Relaxed structures: P212121 As2O5(100) on Fm-3m SnF3(100)

1 cell of As2O5(100) on 2 of SnF3(100), with [001] along [001]; the film is strained by +2.4% and +0.3% in the plane and −0.8% along its normal. The learned potential PET-MAD placed the film on the substrate, for up to three pairs of terminations. DFT then relaxed up to 6 Å on each side of the interface, with the rest of the substrate held and the rest of the film rigid, and the same atoms of each slab alone.

The interface (32 As, 60 F, 80 O and 20 Sn atoms), relaxed in r2SCAN+rVV10:
192
Lattice="6.1395 6.1395 0 -6.1395 6.1395 0 0 0 53.76" pbc="T T F"
F -0.054 0.199 7.189
F -0.054 6.338 7.189
F -1.433 4.386 8.845
F 1.417 4.397 8.809
F -1.433 10.525 8.845
F 1.417 10.536 8.809
Sn -3.058 8.767 8.871
Sn 3.081 8.767 8.871
Sn -0.009 5.793 9.018
Sn -0.009 11.933 9.018
F -4.74 7.167 9.48
F -1.421 7.159 9.518
F 1.4 7.167 9.48
F 4.718 7.159 9.518
F 0.011 5.295 10.94
F 0.011 11.434 10.94
F -3.071 9.187 11.014
F 3.069 9.187 11.014
Sn 0 0 13.044
F -1.668 1.667 13.044
F 1.668 1.667 13.044
Sn -3.07 3.07 13.044
Sn 3.07 3.07 13.044
F -4.472 4.472 13.044
F -1.667 4.472 13.044
F 1.667 4.472 13.044
F 4.472 4.472 13.044
Sn 0 6.14 13.044
F -1.667 7.807 13.044
F 1.667 7.807 13.044
F -3.07 3.07 15.027
F 3.07 3.07 15.027
F 0 0 15.402
F 0 6.14 15.402
Sn 0 0 17.385
F -1.402 1.402 17.385
F 1.402 1.402 17.385
Sn -3.07 3.07 17.385
Sn 3.07 3.07 17.385
F -4.737 4.737 17.385
F -1.402 4.737 17.385
F 1.402 4.737 17.385
F 4.737 4.737 17.385
Sn 0 6.14 17.385
F -1.402 7.542 17.385
F 1.402 7.542 17.385
F 0 0 19.368
F 0 6.14 19.368
F -3.07 3.07 19.743
F 3.07 3.07 19.743
Sn 0 0 21.726
F -1.667 1.667 21.726
F 1.667 1.667 21.726
Sn -3.07 3.07 21.726
Sn 3.07 3.07 21.726
F -4.472 4.472 21.726
F -1.667 4.472 21.726
F 1.667 4.472 21.726
F 4.472 4.472 21.726
Sn 0 6.14 21.726
F -1.667 7.807 21.726
F 1.667 7.807 21.726
F -3.065 3.195 23.74
F 0.302 4.789 23.672
F -3.133 9.084 23.803
F 0.147 11.718 24.001
F -0.894 7.024 24.073
F 1.668 7.064 24.997
Sn 0.14 5.896 25.279
F 1.307 1.659 25.481
F -3.779 5.449 25.518
F -1.317 4.612 25.733
F 4.245 4.251 25.823
F 1.572 4.42 25.842
Sn 2.879 2.898 25.863
Sn -3.126 3.416 25.894
Sn -5.747 5.894 25.931
F 4.905 6.913 25.922
O -1.987 7.451 26.401
F 0.633 10.11 26.356
F 0.213 6.366 27.169
O 2.637 2.643 27.888
O -5.664 6.316 27.9
O 0.08 3.5 28.044
As 2.289 7.071 28.141
As -2.425 7.481 28.064
O -3.188 6.011 28.52
O 2.279 5.372 28.688
O 3.87 7.552 28.997
As 0.861 4.425 29.104
O -1.273 7.974 29.173
O 1.233 7.853 29.32
As -4.861 6.074 29.358
O -0.297 5.587 29.682
O -4.413 4.512 30.049
O 5.768 5.888 30.209
As -0.062 7.205 30.372
As 4.686 7.188 30.415
O -4.295 7.329 30.374
O 1.676 3.715 30.454
O -0.554 2.453 30.745
O -0.222 8.893 31.168
O -1.492 6.694 31.445
As 1.097 2.428 31.546
O 1.129 6.571 31.548
As 1.101 9.887 31.48
O 3.714 6.642 31.67
O 2.476 8.955 31.852
O -3.385 8.679 32.352
O 0.422 3.749 32.605
O 0.473 10.923 32.634
O 0.447 1.198 32.692
As -2.392 7.336 32.703
As 2.3 7.303 32.672
O -3.391 5.976 32.993
O 2.451 5.696 33.489
O 1.004 7.961 33.705
As 1.146 4.652 33.82
As -5.024 6.103 33.804
O 3.574 7.997 33.861
O -1.532 7.931 34.023
O -0.248 5.574 34.219
O 5.597 5.983 34.606
O -4.405 4.667 34.8
O 1.866 3.654 34.975
O -4.347 7.218 35.033
As -0.07 7.268 34.97
As 4.62 7.321 34.997
O -0.516 2.541 35.314
O -0.19 8.905 35.788
O 1.253 6.647 36.006
As 1.143 2.364 36.105
As 1.114 9.952 36.117
O -1.317 6.609 36.156
O 3.792 6.676 36.324
O 2.504 9.028 36.52
O -3.336 8.622 36.904
O 0.521 3.8 37.101
O 0.46 1.247 37.33
As -2.36 7.285 37.295
As 2.327 7.334 37.273
O 0.391 10.951 37.27
O -3.365 5.926 37.616
O 2.451 5.696 38.087
O 1.004 7.961 38.303
As 1.146 4.652 38.418
As -5.024 6.103 38.402
O 3.574 7.997 38.46
O -1.532 7.931 38.621
O -0.248 5.574 38.817
O 5.597 5.983 39.204
O -4.405 4.667 39.398
O 1.866 3.654 39.573
O -4.347 7.218 39.631
As -0.07 7.268 39.568
As 4.62 7.321 39.595
O -0.516 2.541 39.912
O -0.19 8.905 40.387
O 1.236 6.617 40.617
As 1.125 2.354 40.72
As 1.124 9.934 40.691
O -1.324 6.577 40.801
O 3.788 6.655 40.898
O 2.512 8.99 41.032
O -3.348 8.594 41.535
O 0.506 3.832 41.788
As 2.374 7.331 41.834
O 0.329 10.894 41.821
O 0.391 1.218 41.869
As -2.497 7.149 41.852
O -3.526 5.841 42.102
O 2.413 5.725 42.739
O 0.96 8.085 42.748
As -5.173 6.041 42.983
O 3.537 7.987 43.05
As 1.099 4.712 43.099
O -1.803 7.537 43.371
O -0.148 5.743 43.683
O 5.461 5.951 43.713
As -0.134 7.589 43.936
O -4.578 4.67 44.048
O -4.441 7.222 44.129
As 4.405 7.192 44.331
O 1.661 3.767 44.377
O -0.666 9.23 44.49
O -0.642 2.392 44.62
As 1.033 2.258 45.247
As 0.594 10.122 45.301
O 0.795 7.395 45.47
O 3.559 6.611 45.559
O 1.558 8.606 45.648
O 0.293 11.068 46.557

The strained slab of P212121 As2O5(100) alone (32 As and 80 O atoms), relaxed in r2SCAN+rVV10:
112
Lattice="6.1395 6.1395 0 -6.1395 6.1395 0 0 0 33.6" pbc="T T F"
O -1.242 6.439 6.981
O -3.738 7.704 7.826
O 0.404 3.567 7.96
O -4.963 6.954 8.062
As -2.219 6.758 8.21
As 2.209 7.195 8.246
O 2.329 5.513 8.851
O -3.09 5.501 9.036
O 3.708 7.815 9.143
As 0.986 4.426 9.174
O 0.994 7.861 9.316
O -1.557 7.737 9.479
As -4.732 6.029 9.577
O -0.248 5.496 9.787
O 5.693 6.008 9.869
O 1.347 10.498 10.13
As 4.674 7.276 10.416
O 1.803 3.592 10.469
As -0.155 7.14 10.498
O -0.456 2.456 10.767
O -4.231 7.128 10.761
O -0.348 8.79 11.379
O 1.198 6.579 11.575
As 0.96 9.812 11.649
As 1.157 2.41 11.657
O -1.401 6.503 11.712
O 3.794 6.695 11.736
O 2.412 8.97 11.961
O -3.338 8.668 12.477
O 0.484 3.797 12.631
O 0.397 10.977 12.707
As -2.385 7.29 12.821
As 2.306 7.3 12.756
O 0.442 1.259 12.856
O -3.4 5.949 13.133
O 2.447 5.697 13.589
O 0.999 7.962 13.805
As 1.141 4.653 13.92
As -5.028 6.103 13.904
O 3.57 7.997 13.961
O -1.536 7.932 14.123
O -0.252 5.575 14.319
O 5.593 5.984 14.706
O -4.409 4.668 14.899
O 1.862 3.655 15.075
O -4.351 7.219 15.133
As -0.074 7.269 15.07
As 4.616 7.321 15.097
O -0.52 2.542 15.414
O -0.194 8.906 15.888
O 1.249 6.648 16.106
As 1.139 2.365 16.205
As 1.11 9.953 16.217
O -1.322 6.61 16.256
O 3.788 6.677 16.424
O 2.5 9.029 16.62
O -3.34 8.623 17.004
O 0.517 3.8 17.201
O 0.456 1.247 17.43
As -2.364 7.286 17.395
As 2.323 7.335 17.373
O 0.387 10.952 17.37
O -3.369 5.926 17.716
O 2.447 5.697 18.187
O 0.999 7.962 18.403
As 1.141 4.653 18.518
As -5.028 6.103 18.502
O 3.57 7.997 18.559
O -1.536 7.932 18.721
O -0.252 5.575 18.917
O 5.593 5.984 19.304
O -4.409 4.668 19.498
O 1.862 3.655 19.673
O -4.351 7.219 19.731
As -0.074 7.269 19.668
As 4.616 7.321 19.695
O -0.52 2.542 20.012
O -0.194 8.906 20.486
O 1.232 6.617 20.717
As 1.121 2.355 20.82
As 1.12 9.935 20.791
O -1.328 6.577 20.901
O 3.784 6.656 20.998
O 2.508 8.991 21.132
O -3.353 8.595 21.635
O 0.502 3.832 21.888
As 2.37 7.332 21.934
O 0.325 10.894 21.921
O 0.387 1.219 21.968
As -2.501 7.15 21.951
O -3.53 5.842 22.201
O 2.409 5.725 22.839
O 0.956 8.086 22.848
As -5.178 6.042 23.083
O 3.533 7.988 23.149
As 1.095 4.713 23.199
O -1.807 7.538 23.471
O -0.152 5.744 23.783
O 5.457 5.952 23.813
As -0.138 7.59 24.036
O -4.582 4.671 24.148
O -4.445 7.223 24.229
As 4.401 7.192 24.431
O 1.657 3.767 24.477
O -0.67 9.231 24.59
O -0.646 2.393 24.72
As 1.029 2.259 25.347
As 0.59 10.123 25.401
O 0.791 7.396 25.57
O 3.555 6.612 25.659
O 1.554 8.607 25.748
O 0.289 11.069 26.657
